Monoclinic Zr2V2B3 from first principles

Zr2V2B3 was derived from Zr2V2C3 (C2/m; itself a constructed crystal) by replacing C by B.

Method
r2SCAN: meta-GGA DFT (VASP), gave the structure
PBEsol: plane-wave DFT (GPAW), relaxed for itself
RPA@r2SCAN: random-phase approximation (VASP), at the r2SCAN geometry
PET-OMAD-S: machine-learned potential, relaxed for itself

Computing times, on virtual CPUs of a shared Intel Xeon server
Method | k-points | One run
r2SCAN (VASP) | 12×12×7 | not given
r2SCAN (GPAW) | 12×12×7 | 7.8 min on 8 CPUs
PBEsol (GPAW) | 12×12×7 | 2.7 min on 8 CPUs
RPA@r2SCAN (VASP) | n/a | not given
PET-OMAD-S | n/a | under 1 s on 1 CPU
PBEsol+DMFT (w2dynamics) | 10×6×10 | not given
One run is the wall time to compute the 7-atom cell from scratch, at fixed geometry with those k-points, plus any analysis of its bands, orbitals and charges, which differs between methods. The RPA's time for a cell covers about twenty starts of its program, on the primitive cell and several k-meshes, which count as one run. DMFT's k-points and times are for primitive cells, which can have fewer atoms, and one run covers its bands and all the iterations of its loop.

The RPA's numerical error is about 5 meV per atom in a crystal with a clear gap and 15 in one without, or at times three times that, so it doesn't resolve smaller differences. The density of states is a broadened average over interpolated bands, and can be 20% or more from the value at the Fermi level itself.

Structure
The crystal is monoclinic (C2/m). Its primitive cell in POSCAR format:
Zr2V2B3
1.0
5.434 -1.6845 0.1044
5.434 1.6845 0.1044
-1.57 0 5.2111
B V Zr
3 2 2
Direct
0 0 0
0.2565 0.2565 0.7275
0.7435 0.7435 0.2725
0.1422 0.1422 0.3484
0.8578 0.8578 0.6516
0.3869 0.3869 0.1634
0.6131 0.6131 0.8366

Properties
Formation energy (eV/atom): r2SCAN gives −0.381, PBEsol gives −0.321, RPA@r2SCAN gives −0.340, PET-OMAD-S gives −0.340
Volume per atom (Å³): r2SCAN gives 13.71, PBEsol gives 13.33, PET-OMAD-S gives 13.41
Bulk modulus (GPa): PET-OMAD-S gives 140
Density of states at E_F (states/eV per atom): r2SCAN gives 0.58, PBEsol gives 0.66

It has no band gap in r2SCAN, and the states at the Fermi level are mainly V d and Zr d. Dynamical mean-field theory (PBEsol+DMFT in w2dynamics; U = 4.9 eV and J = 0.64 eV on V d) describes the paramagnet at 600 K. Such results depend on U and J. The paramagnet is a Fermi liquid. It has a mass enhancement of 1.2 and no large unscreened d moment.

Stability
At 0 K, PET-OMAD-S finds no imaginary vibration in a supercell of 56 atoms.